Relaxed point defects in InBi3S6 (P21/m)

Each is one defect in a periodic cell, named by the atoms that it adds and removes. Nearby atoms may have rearranged, and its site needn't be the most stable one. Unless it was free, the lattice is the bulk crystal's, which may come from another functional.

One S vacancy (Bi18In6S35), relaxed in HSE06+D3(BJ):
59
Lattice="-0.2524 0 10.2617 11.5271 0 -0.16 0 11.6082 0" pbc="T T T"
S 7.181 2.881 0.163
S 7.205 6.771 0.223
S 7.181 10.662 0.163
Bi 1.947 6.771 0.329
Bi 1.769 2.698 0.493
Bi 1.769 10.845 0.493
S 10.98 6.771 1.149
S 10.836 2.935 1.192
S 10.836 10.607 1.192
In 6 0.967 1.627
In 6.002 4.814 1.56
In 6.002 8.729 1.56
S 2.421 4.831 2.091
S 2.421 8.712 2.091
S 8.131 0.967 2.944
S 8.094 4.842 2.989
S 8.094 8.701 2.989
Bi 0.201 0.967 3.215
Bi 0.102 4.863 3.293
Bi 0.102 8.68 3.293
S 5.174 2.903 3.405
S 5.174 10.64 3.405
S 5.162 6.771 3.49
S 1.484 2.859 4.504
S 1.484 10.684 4.504
S 1.381 6.771 4.628
Bi 7.523 2.927 4.678
Bi 7.523 10.616 4.678
Bi 7.446 6.771 4.8
S 10.059 0.967 5.339
Bi 3.79 4.857 5.362
Bi 3.79 8.686 5.362
Bi 3.783 0.967 5.514
S 9.961 4.766 5.474
S 9.961 8.777 5.474
S 6.117 4.832 6.626
S 6.117 8.711 6.626
Bi 11.305 2.899 6.721
Bi 11.305 10.644 6.721
S 6.083 0.967 6.849
Bi 11.214 6.771 6.786
S 3.208 6.771 7.128
S 3.144 2.92 7.163
S 3.144 10.623 7.163
S 8.942 2.853 7.921
S 8.838 6.771 7.922
S 8.942 10.69 7.921
In 5.225 2.859 8.592
In 5.312 6.771 8.561
In 5.225 10.684 8.592
S 0.309 4.837 8.926
S 0.309 8.706 8.926
S 0.286 0.967 8.969
Bi 9.26 0.967 9.732
Bi 9.344 4.82 9.67
Bi 9.344 8.723 9.67
S 4.122 4.848 9.909
S 4.122 8.695 9.909
S 4.02 0.967 10.084
